Relaxed structures: Al0.6875Ga0.3125As/In0.375Ga0.625As on GaAs(001)

Each layer is strained to the substrate's lattice, and an alloy is one quasirandom cell.

A superlattice of the two layers (Al18As48Ga21In9), relaxed in r2SCAN:
96
Lattice="7.9917 0 0 0 7.9917 0 0 0 34.9347" pbc="T T T"
Al 0 4.037 0.666
Al 3.996 4.034 0.709
Al 0 7.946 0.658
Ga 3.996 7.94 0.67
As 1.987 4.022 2.102
As 6.004 4.022 2.102
As 1.992 7.96 2.091
As 6 7.96 2.091
Al 1.996 1.995 3.487
Al 5.996 1.995 3.487
Al 1.995 5.993 3.539
Al 5.996 5.992 3.538
As 0 1.993 4.915
As 3.996 1.993 4.911
As 3.997 5.997 4.944
As 7.99 5.995 4.95
Al 0.001 0.005 6.35
Al 0.002 3.988 6.345
Ga 3.996 3.99 6.349
Al 3.995 0.005 6.352
As 1.996 0.004 7.761
As 5.995 0.002 7.76
As 1.996 3.988 7.767
As 5.997 3.992 7.765
Al 1.996 1.991 9.181
Ga 5.993 1.993 9.182
Ga 1.997 5.995 9.18
Ga 5.994 5.997 9.181
As 0.002 1.997 10.6
As 3.993 1.992 10.589
As -0.001 5.993 10.611
As 3.996 5.997 10.599
Ga 3.997 0.006 12.02
Al 7.99 0.007 12.022
Al 3.998 3.987 11.994
Al 7.99 3.987 12.02
As 1.996 0.014 13.449
As 2.016 3.981 13.417
As 5.976 3.983 13.42
As 5.995 0.012 13.451
Al 2.014 5.98 14.823
Al 5.978 5.98 14.825
Al 2.015 2.012 14.878
Al 5.976 2.012 14.879
As 0 5.924 16.183
As 3.996 1.991 16.337
As 0 2.083 16.261
As 3.995 5.994 16.254
Ga 0 4.043 17.715
Ga 3.996 4.033 17.716
Ga 3.996 7.947 17.73
In 0 7.964 17.778
As 2 4.084 19.13
As 5.991 4.084 19.13
As 2.117 7.897 19.262
As 5.874 7.897 19.261
In 2.043 2.036 20.722
In 5.949 2.036 20.721
Ga 2.038 5.947 20.709
Ga 5.954 5.947 20.709
As 0 5.983 22.073
As 3.996 5.884 22.204
As 0 1.984 22.27
As 3.996 2.102 22.4
In 0 4.037 23.807
Ga 3.996 4.041 23.822
In 0 7.929 23.815
In 3.996 7.942 23.818
As 2.099 4.017 25.344
As 5.893 4.017 25.344
As 1.999 7.983 25.465
As 5.993 7.983 25.465
Ga 2.035 2.042 26.809
Ga 5.957 2.042 26.809
Ga 2.035 5.963 26.809
Ga 5.957 5.963 26.809
As 0 5.891 28.138
As 0 2.12 28.179
As 3.996 2.004 28.304
As 3.996 5.99 28.262
Ga 0 4.038 29.689
Ga 3.996 4.027 29.708
In 0 7.977 29.659
Ga 3.996 7.962 29.705
As 1.994 4.085 31.115
As 5.998 4.085 31.115
As 2.08 7.907 31.191
As 5.912 7.907 31.191
In 2.013 2.019 32.681
In 5.979 2.019 32.681
Ga 2.013 5.977 32.664
Ga 5.979 5.977 32.664
As 0 5.989 34.093
As 3.996 5.964 34.125
As 0 1.998 34.292
As 3.996 2.011 34.323
